Relaxed point defects in SrYCuTe3 (Pnma)

Each is one defect in a periodic cell, named by the atoms that it adds and removes. Nearby atoms may have rearranged, and its site needn't be the most stable one. Unless it was free, the lattice is the bulk crystal's, which may come from another functional.

One Sr vacancy (Cu24Sr23Te72Y24, charge -2), relaxed in r2SCAN+rVV10:
143
Lattice="-11.3403 -12.9679 0 11.3403 -12.9679 0 -11.3403 0 14.4114" pbc="T T T"
Sr -2.601 -20.534 0.072
Sr -2.602 -16.209 0.066
Sr -2.6 -11.886 0.061
Sr 8.732 -11.886 0.061
Sr -2.602 -7.565 0.066
Sr -2.603 -3.239 0.072
Te -4.744 -18.36 1.52
Te -4.729 -14.037 1.511
Te 6.59 -14.05 1.526
Te -4.734 -9.734 1.512
Te 6.591 -9.718 1.526
Te -4.747 -5.413 1.52
Te -0.579 -22.708 1.633
Te -0.575 -18.377 1.64
Te -0.566 -14.055 1.641
Te -0.565 -9.719 1.641
Te -0.576 -5.397 1.64
Te -0.58 -1.066 1.632
Te -8.328 -16.22 2.456
Te 3.012 -16.201 2.467
Te -8.333 -11.885 2.46
Te 3.01 -11.884 2.47
Te -8.331 -7.554 2.456
Te 3.009 -7.57 2.467
Cu -2.729 -22.687 3.188
Cu -2.732 -18.365 3.191
Cu -2.72 -14.049 3.188
Cu -2.723 -9.723 3.186
Cu -2.732 -5.41 3.189
Cu -2.728 -1.085 3.188
Y -5.461 -3.261 3.55
Y -5.463 -20.51 3.55
Y -5.468 -16.168 3.564
Y -5.493 -11.887 3.587
Y 5.88 -11.884 3.552
Y -5.47 -7.604 3.565
Y 0.22 -20.571 3.69
Y -11.117 -16.169 3.688
Y 0.215 -16.231 3.679
Y -11.089 -11.885 3.728
Y 0.211 -11.886 3.679
Y 0.214 -7.542 3.68
Cu -8.396 -18.373 4.022
Cu 2.946 -18.368 4.02
Cu -8.393 -14.047 4.036
Cu 2.943 -14.044 4.028
Cu -8.394 -9.719 4.037
Cu 2.941 -9.724 4.03
Te -2.667 -20.527 4.745
Te -2.649 -16.208 4.748
Te -14.002 -11.885 4.738
Te -2.653 -11.884 4.739
Te -2.652 -7.564 4.748
Te -2.666 -3.246 4.744
Te -6.251 -22.683 5.587
Te -6.256 -18.353 5.588
Te 5.093 -14.053 5.585
Te -6.242 -14.042 5.565
Te -6.244 -9.733 5.566
Te -6.255 -5.417 5.589
Te -10.398 -18.354 5.704
Te 0.945 -18.388 5.703
Te -10.414 -14.052 5.684
Te 0.935 -14.056 5.703
Te -10.414 -9.721 5.686
Te 0.934 -9.718 5.704
Sr -8.274 -20.502 7.171
Sr -8.271 -16.083 7.159
Sr 3.062 -11.886 7.165
Sr -8.27 -7.687 7.159
Sr -8.273 -3.266 7.169
Sr -3.037 -22.699 7.262
Sr -3.069 -18.369 7.261
Sr -14.377 -14.042 7.261
Sr -3.119 -14.031 7.254
Sr -3.119 -9.742 7.255
Sr -3.067 -5.403 7.261
Te -12.268 -16.216 8.719
Te -0.935 -16.197 8.715
Te -12.273 -11.885 8.731
Te -0.919 -11.885 8.715
Te -12.267 -7.553 8.721
Te -0.933 -7.571 8.715
Te -5.089 -20.53 8.841
Te -5.087 -16.214 8.847
Te -16.439 -11.886 8.833
Te -5.085 -7.559 8.847
Te -5.087 -3.242 8.84
Te -5.082 -11.886 8.858
Te -8.676 -22.684 9.682
Te -8.675 -18.329 9.679
Te 2.666 -14.057 9.683
Te -8.674 -13.98 9.667
Te -8.674 -9.792 9.667
Te -8.675 -5.443 9.677
Cu -14.275 -16.215 10.395
Cu -2.936 -16.209 10.399
Cu -14.279 -11.887 10.387
Cu -2.952 -11.885 10.38
Cu -14.275 -7.557 10.396
Cu -2.935 -7.563 10.4
Y -11.545 -18.372 10.748
Y -11.501 -14.046 10.737
Y -0.22 -14.039 10.748
Y -11.501 -9.725 10.736
Y -0.222 -9.732 10.75
Y -11.545 -5.397 10.746
Y -5.864 -22.694 10.877
Y -5.881 -18.364 10.882
Y -17.203 -14.046 10.877
Y -5.904 -14.027 10.862
Y -5.905 -9.744 10.862
Y -5.882 -5.409 10.882
Cu -8.609 -24.854 11.231
Cu -8.608 -20.504 11.221
Cu -8.62 -16.113 11.215
Cu -8.619 -7.658 11.215
Cu -8.613 -3.268 11.222
Cu -8.609 -11.886 11.279
Te -14.334 -14.052 11.944
Te -14.334 -9.722 11.944
Te -14.346 -18.371 11.956
Te -3.006 -18.367 11.956
Te -3.008 -14.05 11.956
Te -3.011 -9.721 11.958
Te -10.759 -24.853 12.786
Te -10.758 -20.533 12.783
Te -10.772 -16.215 12.795
Te -10.778 -11.884 12.808
Te -10.773 -7.555 12.792
Te -10.76 -3.237 12.784
Te -6.596 -20.534 12.901
Te -17.939 -16.208 12.899
Te -6.596 -16.207 12.901
Te -17.932 -11.886 12.901
Te -6.578 -11.886 12.934
Te -6.596 -7.567 12.904
Sr -8.734 -14.045 14.343
Sr -8.734 -9.724 14.343
Sr -8.736 -22.693 14.372
Sr -8.733 -18.362 14.355
Sr -20.077 -14.046 14.373
Sr -8.734 -5.408 14.355
